Relaxed surfaces of CsHg2AgSi2Te6 (P-1)

Miller indices refer to the conventional cell with roughly a = 7.2 Å, b = 8.3 Å, c = 14.7 Å, alpha = 97.5°, beta = 86.4°, gamma = 81.6°. A slab's termination, or an adsorbate's site, needn't be the most stable one. Unless it was free, the lattice is the bulk crystal's, which may come from another functional.

A (010) slab (4 Ag, 4 Cs, 8 Hg, 8 Si and 24 Te atoms), relaxed in r2SCAN+rVV10:
48
Lattice="7.1542 0 0 -0.9661 14.5109 0 0 0 32.3521" pbc="T T F"
Cs 2.835 10.799 8.385
Te 6.461 1.287 9.558
Te 6.406 9.895 9.778
Te 2.777 7.528 9.995
Te 1.916 13.981 10.154
Te 2.602 3.531 10.689
Si 1.357 1.334 10.912
Te 6.221 5.924 10.902
Si 0.545 7.977 10.937
Hg 0.341 11.882 11.395
Hg 5.051 2.629 11.576
Ag 4.287 9.561 11.605
Hg 3.382 14.105 12.539
Ag 4.262 6.952 12.588
Hg 0.987 4.819 12.685
Te 2.259 10.718 13.127
Si 0.893 0.89 13.189
Si 0.813 8.63 13.196
Te 5.861 13.175 13.343
Te 6.513 2.73 13.951
Te 5.737 9.071 14.152
Te 2.102 6.742 14.366
Te 2.929 0.862 14.589
Cs 5.739 5.82 15.979
Cs 3.895 11.875 16.373
Te 0.516 2.322 17.763
Te 0.377 10.953 17.986
Te 3.897 8.624 18.2
Te 4.087 0.454 18.401
Te 3.773 4.52 19.009
Si 2.553 2.294 19.163
Te 0.22 6.977 19.225
Si 1.667 9.066 19.156
Hg 1.492 12.876 19.667
Hg 6.252 3.59 19.813
Ag 5.372 10.743 19.764
Ag 5.347 8.134 20.747
Hg 5.549 0.555 20.776
Hg 2.138 5.813 20.957
Si 2.089 1.85 21.44
Si 1.935 9.718 21.415
Te 3.413 11.772 21.45
Te -0.122 14.164 21.664
Te 0.563 3.714 22.198
Te -0.297 10.167 22.357
Te 3.228 7.8 22.574
Te 4.139 1.897 22.794
Cs -0.356 6.896 23.967

A (100) slab (4 Ag, 4 Cs, 8 Hg, 8 Si and 24 Te atoms), relaxed in r2SCAN+rVV10:
48
Lattice="8.3324 0 0 -1.7152 14.4416 0 0 0 30.0822" pbc="T T F"
Ag -0.217 7.188 8.863
Cs 3.392 10.663 8.856
Hg 7.879 1.531 9.051
Te 2.432 7.047 9.345
Te 0.863 13.55 9.372
Te 1.698 3.032 9.571
Te 6.892 9.683 9.818
Te 4.641 14.236 10.356
Te 6.275 5.822 10.525
Si 2.04 0.896 11.006
Hg 0.394 11.415 11.156
Si 1.399 7.643 11.545
Hg -0.05 4.238 11.609
Si 7.348 7.916 11.559
Si 8.278 0.234 11.983
Te 2.336 9.851 12.47
Te 3.71 1.317 12.8
Te 1.782 5.709 13.157
Te -1.411 12.526 13.246
Te 7.544 2.116 13.499
Te 6.632 8.473 13.854
Cs 5.3 5.03 14.357
Hg 1.817 2.418 14.5
Ag 0.961 9.459 14.851
Ag 0.282 6.77 15.232
Hg -0.574 13.811 15.582
Cs 4.276 11.198 15.726
Te 2.944 7.755 16.228
Te 2.032 14.113 16.583
Te 2.655 3.702 16.836
Te -0.539 10.52 16.925
Te 7.581 0.47 17.282
Te 7.239 6.378 17.612
Si 3.013 1.553 18.1
Si 2.227 8.312 18.523
Si -0.156 8.586 18.537
Hg 1.293 11.99 18.474
Hg 0.849 4.814 18.926
Si 0.918 0.891 19.076
Te 3.301 10.406 19.557
Te 4.934 1.992 19.726
Te 2.683 6.546 20.264
Te -0.455 13.197 20.511
Te 0.38 2.678 20.71
Te 7.144 9.181 20.737
Hg 3.412 0.256 21.031
Cs 6.184 5.566 21.226
Ag 1.46 9.04 21.219

A (01-2) slab (4 Ag, 4 Cs, 8 Hg, 8 Si and 24 Te atoms), relaxed in r2SCAN+rVV10 with the first 18 atoms held:
48
Lattice="7.1542 0 0 -3.2631 20.5281 0 0 0 27.2713" pbc="T T F"
Ag 1.996 11.451 11.478
Hg 3.961 1.336 11.615
Si -1.5 9.565 11.69
Te 1.455 2.467 11.962
Te -1.502 18.342 12.109
Te 3.421 9.073 12.608
Hg -1.933 13.013 13.073
Te 2.081 19.983 13.159
Te -0.046 10.888 13.296
Te 5.086 3.754 13.975
Te -0.304 15.188 14.112
Hg -0.181 1.629 14.198
Te 1.619 5.569 14.664
Te 3.279 16.829 15.162
Te 3.584 12.175 15.31
Si -0.615 5.077 15.581
Hg 1.078 13.307 15.656
Ag 3.043 3.191 15.793
Te 3.907 9.71 8.034
Te 1.793 0.545 8.279
Hg -1.271 8.037 8.705
Te 0.479 11.417 8.852
Te 5.423 2.222 9.44
Te 2.429 18.135 9.455
Si 5.388 10.975 9.778
Hg -0.074 19.28 9.828
Ag 1.975 9.1 10.01
Si 0.301 1.004 10.194
Cs 0.347 15.088 10.368
Te 4.086 13.032 10.524
Cs 3.516 5.489 10.934
Te -0.101 7.42 11.03
Si 3.63 19.46 11.203
Si -1.854 15.711 16.068
Te 5.14 7.222 16.241
Cs 1.524 9.153 16.337
Te 0.954 1.611 16.747
Cs 1.429 20.083 16.903
Si 4.739 13.638 17.078
Ag 3.064 5.543 17.261
Hg 1.85 15.891 17.444
Si -0.349 3.667 17.493
Te -0.383 12.421 17.832
Te -0.652 17.036 17.816
Te 4.56 3.226 18.419
Hg -0.843 6.605 18.566
Te 3.247 14.098 18.992
Te 1.133 4.933 19.237

A (110) slab (4 Ag, 4 Cs, 8 Hg, 8 Si and 24 Te atoms), relaxed in r2SCAN+rVV10 with the first 10 atoms held:
48
Lattice="10.2068 0 0 -2.0774 14.3939 0 0 0 27.9957" pbc="T T F"
Te 0.903 4.639 13.129
Te 1.633 8.704 13.554
Ag 8.553 5.526 13.814
Hg 0.185 1.242 13.922
Te 2.787 0.239 14.022
Te 4.709 13.518 13.973
Hg 7.311 12.515 14.073
Ag -1.058 8.231 14.182
Te 5.862 5.053 14.441
Te 6.592 9.118 14.867
Te -1.496 13.608 8.178
Te -0.068 5.188 8.691
Hg 0.965 12.782 8.72
Te 0.375 9.218 8.961
Ag 2.648 7.861 9.137
Te 3.497 2.127 10.141
Si -0.139 7.088 10.326
Hg 1.087 3.456 10.518
Cs 6.878 4.005 10.587
Si -1.338 13.829 10.694
Te 3.891 6.39 10.935
Te 2.545 12.786 10.901
Te 9.289 1.171 11.358
Si 2.869 0.186 11.522
Hg 0.83 10.413 11.535
Te 7.973 7.432 11.601
Cs 4.905 9.922 11.642
Te 8.358 11.554 11.706
Si 1.612 6.731 11.919
Si 5.883 7.026 16.077
Te 9.344 2.203 16.289
Cs 2.59 3.835 16.353
Te -0.477 6.325 16.394
Hg 6.665 3.344 16.461
Si 4.626 13.571 16.474
Te -1.794 12.586 16.638
Te 4.95 0.971 17.095
Te 3.604 7.367 17.06
Si 6.756 14.322 17.302
Cs 0.618 9.752 17.409
Hg 6.408 10.301 17.478
Si 7.635 6.669 17.67
Te 3.998 11.63 17.855
Ag 4.848 5.896 18.859
Te 7.12 4.539 19.035
Hg 6.531 0.975 19.275
Te 7.564 8.569 19.305
Te 8.991 0.149 19.817

A (102) slab (6 Ag, 6 Cs, 12 Hg, 12 Si and 36 Te atoms), relaxed in r2SCAN+rVV10:
72
Lattice="8.3324 0 0 -3.6875 19.3646 0 0 0 32.0915" pbc="T T F"
Te -2.409 15.119 7.971
Te 1.237 6.054 8.618
Te 5.227 3.889 8.77
Te 3.302 15.163 8.88
Hg 6.911 1.75 8.974
Ag -0.923 7.376 9.329
Hg 3.643 18.41 9.293
Te 5.038 11.617 10.123
Te 0.998 2.347 10.28
Si -1.959 15.331 10.506
Si 0.363 4.778 10.579
Si 4.521 13.966 10.822
Si 6.309 4.767 10.873
Cs 2.263 8.968 10.87
Cs 4.179 0.607 11.022
Te -2.434 17.695 11.127
Te 5.585 7.212 11.242
Te -0.005 14.384 11.741
Ag 7.789 1.437 12.48
Hg 5.472 10.765 12.695
Te 1.355 5.589 12.825
Te 5.712 3.496 12.896
Hg -0.668 7.44 13.233
Te 3.744 14.148 13.197
Te -0.125 10.286 13.472
Hg 4.49 16.984 13.488
Hg -1.786 13.773 13.804
Te 2.001 1.423 13.991
Te 2.536 18.915 13.985
Ag -0.001 3.583 14.228
Te 3.781 10.182 14.762
Te -1.987 16.95 15.593
Te 6.051 6.833 15.683
Si 1.295 0.078 15.923
Si -0.709 10.488 15.908
Cs 1.574 15.59 16.009
Cs 3.328 4.173 16.083
Si 7.294 0.32 16.168
Si 5.611 9.275 16.184
Te -1.149 12.931 16.409
Te 6.889 2.813 16.499
Te 1.121 9.581 17.33
Ag 4.903 16.18 17.863
Te 2.366 0.848 18.107
Te 2.901 18.34 18.1
Hg 6.687 5.99 18.287
Hg 0.412 2.78 18.604
Te 5.027 9.477 18.62
Te 1.158 5.615 18.894
Hg 5.57 12.323 18.858
Te -0.81 16.268 19.196
Te 3.547 14.174 19.267
Hg -0.57 8.999 19.396
Ag -2.887 18.326 19.611
Te 4.907 5.38 20.351
Te -0.683 12.551 20.85
Te 7.336 2.068 20.964
Cs 0.723 19.156 21.07
Cs 2.639 10.795 21.222
Si -1.407 14.997 21.219
Si 0.381 5.797 21.269
Si 4.539 14.985 21.512
Si 6.861 4.432 21.586
Te 3.904 17.416 21.812
Te -0.136 8.146 21.968
Hg 1.259 1.353 22.799
Ag 5.825 12.387 22.763
Hg -2.009 18.013 23.118
Te 1.6 4.6 23.211
Te -0.325 15.874 23.322
Te 3.665 13.709 23.473
Te 7.311 4.644 24.12

A (102) slab (8 Ag, 8 Cs, 16 Hg, 16 Si and 48 Te atoms), relaxed in r2SCAN+rVV10:
96
Lattice="8.3324 0 0 -3.6875 19.3646 0 0 0 37.3573" pbc="T T F"
Te -2.509 15.159 7.924
Te 1.258 5.942 8.67
Te 5.18 3.798 8.861
Te 3.211 15.185 8.859
Hg 6.874 1.666 9.03
Ag -0.929 7.264 9.278
Hg 3.523 18.316 9.254
Te 4.929 11.641 10.078
Te 0.946 2.273 10.366
Si -2.023 15.352 10.453
Si 0.342 4.713 10.642
Si 4.459 13.989 10.796
Si 6.287 4.727 10.925
Cs 2.199 8.922 10.879
Cs 4.169 0.576 11.144
Te -2.492 17.713 11.095
Te 5.552 7.181 11.166
Te -0.045 14.389 11.638
Ag 7.75 1.442 12.587
Hg 5.363 10.776 12.654
Te 1.299 5.576 12.888
Te 5.696 3.508 12.996
Hg -0.743 7.426 13.204
Te 3.724 14.178 13.178
Te -0.248 10.282 13.437
Hg 4.501 17.006 13.484
Hg -1.78 13.76 13.732
Te 1.977 1.434 14.064
Te 2.544 18.91 14.098
Ag -0.049 3.586 14.352
Te 3.601 10.214 14.675
Te 5.874 6.862 15.508
Te -1.957 16.939 15.581
Si -0.86 10.452 15.872
Si 1.327 0.054 15.987
Cs 1.575 15.574 15.994
Si 5.424 9.286 16.084
Cs 3.384 4.107 16.165
Si 7.325 0.281 16.28
Te -1.225 12.918 16.349
Te 6.936 2.762 16.677
Te 0.854 9.434 17.352
Ag 4.945 16.129 17.826
Hg 6.895 6.06 17.97
Te 2.494 0.773 18.159
Te 2.921 18.296 18.197
Te 4.714 9.487 18.488
Hg 5.335 12.351 18.639
Hg 0.553 2.671 18.718
Te 1.175 5.535 18.869
Te 3.394 14.249 19.198
Te -0.72 16.091 19.16
Hg -1.007 8.962 19.388
Ag -2.744 18.257 19.532
Te 5.034 5.588 20.005
Te -1.048 12.259 20.68
Te 7.113 2.104 21.008
Si -1.437 14.741 21.078
Cs 2.504 10.914 21.192
Si 0.464 5.736 21.273
Si 4.561 14.967 21.37
Cs 0.626 18.813 21.363
Si 6.748 4.57 21.485
Te 0.014 8.159 21.85
Te 4.158 17.447 21.776
Te 2.287 4.808 22.682
Ag 5.937 11.435 23.005
Te 3.911 13.587 23.294
Te -0.343 15.476 23.259
Hg 7.668 1.262 23.625
Te 6.136 4.74 23.92
Hg -2.301 17.38 23.873
Te 2.164 0.843 24.179
Hg 6.632 7.595 24.154
Te 0.192 11.514 24.361
Te 4.589 9.446 24.469
Hg 0.525 4.245 24.703
Ag -1.862 13.579 24.77
Te 5.933 0.633 25.719
Te 0.336 7.841 26.191
Cs 1.719 14.446 26.213
Te 4.693 16.674 26.262
Si -0.399 10.295 26.432
Cs 3.689 6.1 26.478
Si 1.429 1.032 26.561
Si 5.546 10.308 26.715
Si 4.224 19.034 26.904
Te 4.942 12.749 26.992
Te 0.959 3.381 27.279
Ag 6.817 7.757 28.08
Hg -1.323 16.071 28.103
Hg -0.986 13.356 28.327
Te 0.708 11.224 28.496
Te -1.01 19.201 28.498
Te 4.63 9.08 28.687
Te -3.623 19.227 29.434

A (11-1) slab (4 Ag, 4 Cs, 8 Hg, 8 Si and 24 Te atoms), relaxed in r2SCAN+rVV10 with the first 23 atoms held:
48
Lattice="10.2068 0 0 3.9199 15.3942 0 0 0 30.05" pbc="T T F"
Te 3.376 6.31 12.41
Te 11.84 13.332 12.839
Ag 9.149 13.129 13.598
Si 10.961 3.603 13.659
Te 9.245 5.447 13.682
Te 6.592 14.208 13.899
Te 11.11 9.404 13.971
Te 4.537 2.771 14.189
Si 2.821 4.615 14.212
Ag 8.553 10.484 14.273
Te 5.862 10.281 15.032
Te 10.406 1.909 15.461
Hg 2.914 0.949 15.773
Si 5.884 12.726 15.834
Cs 6.933 0.358 15.929
Hg 10.392 6.554 15.983
Te 9.727 12.218 16.412
Te 2.787 5.662 16.452
Te 6.786 4.611 16.826
Te 3.766 13.449 16.866
Hg 9.388 3.719 17.295
Cs 2.64 9.915 17.349
Si 7.608 12.941 17.444
Te 10.56 12.191 8.465
Ag 12.896 11.132 9.085
Te 4.549 0.501 9.642
Te 10.113 8.22 9.633
Ag 2.571 8.332 10.227
Si 10.069 10.665 10.401
Cs 5.012 14.135 10.442
Hg 10.095 14.173 10.864
Te 3.969 10.396 11.299
Te 0.82 2.605 11.414
Te 7.949 11.357 11.489
Hg 3.515 1.838 11.744
Cs 6.817 7.789 11.962
Si 11.77 10.908 12.081
Hg 10.912 7.186 12.189
Hg 6.4 9.303 17.544
Te 9.306 8.417 17.73
Te 7.65 15.343 18.216
Si 6.94 6.158 18.676
Te 6.378 11.709 19.341
Te 5.07 7.528 19.364
Te 10.532 4.68 19.617
Si 9.047 6.627 19.583
Hg 7.961 9.916 20.542
Te 9.102 7.836 21.759

A (103) slab (6 Ag, 6 Cs, 12 Hg, 12 Si and 36 Te atoms), relaxed in r2SCAN+rVV10 with the first 26 atoms held:
72
Lattice="8.3324 0 0 3.6588 24.6746 0 0 0 28.4422" pbc="T T F"
Si 5.943 16.782 11.987
Si 3.604 16.95 12.323
Te 4.804 6.499 12.391
Te 4.868 2.46 12.953
Te 10.566 23.537 13.023
Cs 7.988 20.702 13.07
Hg 7.395 5.785 13.172
Hg 5.394 9.223 13.224
Ag 4.945 13.118 13.175
Te 3.223 19.308 13.182
Te 2.927 15.222 13.944
Si 6.555 1.105 14.151
Te 3.451 10.96 14.16
Si 8.651 2.196 14.291
Te 7.082 17.015 14.283
Te 7.606 12.753 14.498
Hg 5.139 18.753 15.218
Te 7.31 8.668 15.261
Ag 5.588 14.857 15.267
Hg 11.47 22.191 15.271
Te 8.299 4.438 15.419
Cs 2.545 7.273 15.372
Te 2.006 0.841 15.489
Si 6.929 11.025 16.12
Te 5.729 21.477 16.051
Si 4.59 11.194 16.455
Te 3.372 12.461 7.88
Te 11.042 20.706 8.26
Te 7.587 0.272 8.625
Te 3.81 7.885 8.61
Te 6.157 4.641 8.809
Si 3.785 22.703 8.939
Cs 3.67 1.585 9.115
Hg 4.667 10.479 9.141
Ag 4.163 18.62 9.275
Hg 4.152 14.513 9.419
Si 5.572 6.828 9.94
Si 7.556 8.093 10.092
Te 10.759 16.644 10.11
Te 6.733 18.44 10.282
Te 5.875 22.741 10.314
Te 6.827 10.347 10.973
Hg 6.745 3.397 11.132
Te 6.353 14.451 11.111
Cs 9.793 12.752 11.303
Ag 4.916 20.346 11.34
Hg 0.514 0.104 11.35
Te 9.277 6.934 11.463
Te 1.084 2.752 11.958
Te 5.79 0.549 16.484
Te 9.589 21.041 16.979
Hg 6.36 3.196 17.092
Ag 5.617 7.629 17.102
Cs 9.073 15.223 17.139
Te 4.18 13.524 17.331
Hg 3.788 24.579 17.31
Te 3.706 17.628 17.469
Te 4.658 5.234 18.128
Te 3.8 9.535 18.161
Te 8.107 11.332 18.332
Si 2.977 19.882 18.351
Si 4.961 21.147 18.502
Hg 6.381 13.463 19.023
Ag 6.37 9.355 19.167
Cs 3.204 1.716 19.328
Hg 5.866 17.496 19.301
Si 6.748 5.272 19.503
Te 4.376 23.335 19.633
Te 7.619 3.028 19.817
Te 6.723 20.09 19.832
Te 7.823 7.27 20.182
Te 7.161 15.515 20.562

A (012) slab (6 Ag, 6 Cs, 12 Hg, 12 Si and 36 Te atoms), relaxed in r2SCAN+rVV10 with the first 34 atoms held:
72
Lattice="7.1542 0 0 1.331 23.337 0 0 0 32.6123" pbc="T T F"
Hg 5.49 12.302 12.654
Te 4.058 14.631 13.208
Hg 2.478 9.778 13.279
Te 1.353 7.264 13.562
Te 4.901 20.381 13.702
Te 0.842 12.104 13.821
Te 3.059 1.885 13.961
Hg 3.264 22.707 14.244
Te 1.685 17.854 14.315
Hg 7.407 20.184 14.869
Ag 6.408 8.398 15.034
Si 3.699 18.862 15.337
Te 4.882 5.82 15.366
Te 4.365 10.274 15.357
Cs 6.671 2.274 15.746
Si 2.648 6.794 15.736
Te 5.256 17.025 16.077
Te 1.635 21.958 16.535
Si 2.912 8.852 16.877
Cs 6.043 13.371 16.866
Te 0.678 9.826 17.246
Te 1.195 5.372 17.255
Si 3.192 20.121 17.276
Ag 6.306 7.247 17.579
Hg 6.639 18.799 17.743
Te 5.206 21.129 18.297
Hg 3.627 16.275 18.368
Te 2.501 13.761 18.651
Te 4.718 3.541 18.791
Te 1.99 18.601 18.91
Te 4.207 8.382 19.05
Hg 3.082 5.867 19.333
Te 1.502 1.014 19.404
Hg 7.224 3.344 19.958
Te 0.036 0.627 8.476
Hg 1.592 2.767 8.554
Te 3.719 13.952 8.61
Te 7.645 11.417 9.297
Hg 6.172 13.737 9.803
Ag 5.202 1.899 10.002
Si 2.529 12.462 10.209
Te 5.035 22.693 10.154
Te 3.221 3.896 10.317
Si 1.465 0.251 10.639
Cs 6.801 18.947 10.686
Te 4.038 10.562 10.998
Te 7.604 15.48 11.454
Si 1.735 2.336 11.807
Cs 5.078 7.047 11.816
Te 6.657 3.313 12.135
Si 2.008 13.678 12.166
Te 1.363 22.172 12.162
Ag 5.063 0.621 12.472
Ag 7.652 15.024 20.14
Si 3.552 1.967 20.446
Te 6.057 12.333 20.477
Te 5.529 16.811 20.451
Cs 7.636 8.599 20.796
Si 3.825 13.31 20.805
Te 5.111 0.166 21.158
Te 1.522 5.084 21.615
Cs 7.244 20.035 21.926
Si 4.095 15.394 21.973
Te 2.339 11.749 22.295
Si 3.031 3.183 22.403
Te 1.857 16.29 22.459
Ag 7.512 13.746 22.61
Hg 6.543 1.909 22.809
Te 5.069 4.228 23.316
Te 1.841 1.693 24.002
Hg 3.968 12.878 24.059
Te 5.524 15.018 24.136

A (001) slab (4 Ag, 4 Cs, 8 Hg, 8 Si and 24 Te atoms), relaxed in r2SCAN+rVV10 with the first 16 atoms held:
48
Lattice="8.3324 0 0 -1.9722 14.1719 0 0 0 30.7704" pbc="T T F"
Ag 7.303 3.032 13.135
Ag 6.317 10.118 13.135
Te 0.465 5.359 13.594
Te -0.521 12.445 13.594
Te 5.925 0.778 14.037
Te 4.939 7.864 14.037
Cs 2.357 1.975 14.759
Cs 1.371 9.061 14.759
Hg 6.854 6.225 15.368
Hg 5.868 13.311 15.368
Te 4.935 4.306 16.375
Te 3.949 11.392 16.375
Hg 5.839 1.901 17.416
Hg 4.853 8.987 17.416
Te 0.098 0.866 17.633
Te -0.888 7.952 17.633
Cs 3.193 4.119 8.937
Cs 2.268 10.769 8.923
Hg 7.647 0.676 9.031
Te -0.462 5.122 9.399
Te -1.395 12.262 9.414
Te 4.162 7.603 9.983
Te 5.007 0.46 10.057
Ag 6.446 2.965 10.367
Ag 5.778 9.842 10.378
Te 0.98 1.733 11.274
Te -0.028 8.842 11.27
Si -0.733 6.445 11.502
Si -1.696 13.522 11.62
Si 5.278 6.501 11.911
Si 4.276 13.512 11.999
Te 4.661 4.113 12.344
Te 3.678 11.151 12.284
Te 3.885 0.175 18.358
Si 4.648 5.351 18.634
Te 3.006 7.217 18.664
Si 3.597 12.518 18.661
Si 6.748 6.279 19.352
Te -0.917 11.573 19.424
Si 5.693 13.362 19.385
Te 0.181 4.584 19.566
Te 3.958 3.572 20.352
Te 2.783 10.883 20.365
Hg 5.369 10.04 20.469
Hg 6.845 2.663 20.553
Te 7.293 0.234 21.625
Hg 4.307 5.986 21.587
Te 6.461 7.64 21.566

A (101) slab (4 Ag, 4 Cs, 8 Hg, 8 Si and 24 Te atoms), relaxed in r2SCAN+rVV10 with the first 16 atoms held:
48
Lattice="8.3324 0 0 -2.7013 15.5423 0 0 0 29.3069" pbc="T T F"
Te 2.006 10.177 12.877
Te 4.437 15.363 12.931
Hg -1.952 13.394 13.063
Cs 4.329 4.814 13.388
Te 5.79 10.644 13.806
Te -0.435 3.693 14.224
Hg -0.521 7.245 14.46
Si 2.284 0.918 14.556
Si -0.055 1.239 14.751
Hg 0.049 10.454 14.846
Te -0.037 14.007 15.082
Te 2.071 7.056 15.501
Cs 3.531 12.885 15.918
Hg 1.48 4.306 16.244
Te 3.423 2.336 16.376
Te 5.854 7.522 16.429
Hg -1.56 11.389 8.318
Te 0.816 1.018 8.413
Te 1.053 9.734 8.944
Cs 2.695 15.397 9.381
Si 0.089 3.085 9.465
Te 1.959 4.78 9.672
Te 4.67 10.157 9.947
Te 6.163 3.612 9.96
Hg 0.741 7.231 10.042
Te -0.213 13.166 10.745
Ag 0.804 0.515 11.123
Si 0.292 10.735 11.131
Si 6.494 9.749 11.555
Te 6.847 7.24 11.824
Ag 1.039 3.364 11.94
Te 3.16 1.464 12.309
Te 7.401 0.693 16.998
Ag -1.511 14.336 17.366
Te 1.013 10.459 17.483
Si 1.366 7.95 17.752
Ag 1.425 1.642 18.184
Si -0.764 6.964 18.175
Te -0.259 4.533 18.562
Hg -1.213 10.469 19.265
Te 1.697 14.087 19.347
Te 3.191 7.542 19.359
Te 5.901 12.919 19.635
Si -0.561 14.614 19.842
Cs 5.165 2.303 19.926
Te 6.808 7.965 20.363
Te 1.414 1.139 20.894
Hg 1.088 6.31 20.989

A (101) slab (4 Ag, 4 Cs, 8 Hg, 8 Si and 24 Te atoms), relaxed in r2SCAN+rVV10 with the first 16 atoms held:
48
Lattice="8.3324 0 0 -2.7013 15.5423 0 0 0 29.3069" pbc="T T F"
Te 2.006 10.177 12.877
Te 4.437 15.363 12.931
Hg -1.952 13.394 13.063
Cs 4.329 4.814 13.388
Te 5.79 10.644 13.806
Te -0.435 3.693 14.224
Hg -0.521 7.245 14.46
Si 2.284 0.918 14.556
Si -0.055 1.239 14.751
Hg 0.049 10.454 14.846
Te -0.037 14.007 15.082
Te 2.071 7.056 15.501
Cs 3.531 12.885 15.918
Hg 1.48 4.306 16.244
Te 3.423 2.336 16.376
Te 5.854 7.522 16.429
Te 0.825 1.009 8.411
Hg -1.602 11.506 8.366
Te 1.02 9.746 8.924
Cs 2.704 15.396 9.368
Si 0.099 3.08 9.458
Te 1.96 4.785 9.671
Te 4.679 10.131 9.944
Te 6.173 3.606 9.957
Hg 0.743 7.243 10.024
Te -0.195 13.171 10.759
Ag 0.802 0.51 11.122
Si 0.295 10.728 11.128
Si 6.499 9.746 11.556
Te 6.855 7.237 11.827
Ag 1.032 3.36 11.934
Te 3.156 1.465 12.308
Te 7.406 0.692 16.999
Ag -1.504 14.34 17.373
Te 1.006 10.462 17.48
Si 1.361 7.953 17.751
Ag 1.427 1.647 18.185
Si -0.767 6.971 18.179
Te -0.277 4.528 18.547
Hg -1.215 10.457 19.283
Te 3.181 7.568 19.363
Te 1.687 14.093 19.35
Te 5.9 12.914 19.635
Si -0.571 14.619 19.849
Cs 5.156 2.304 19.939
Te 6.841 7.954 20.383
Te 1.404 1.148 20.896
Hg 1.13 6.194 20.941
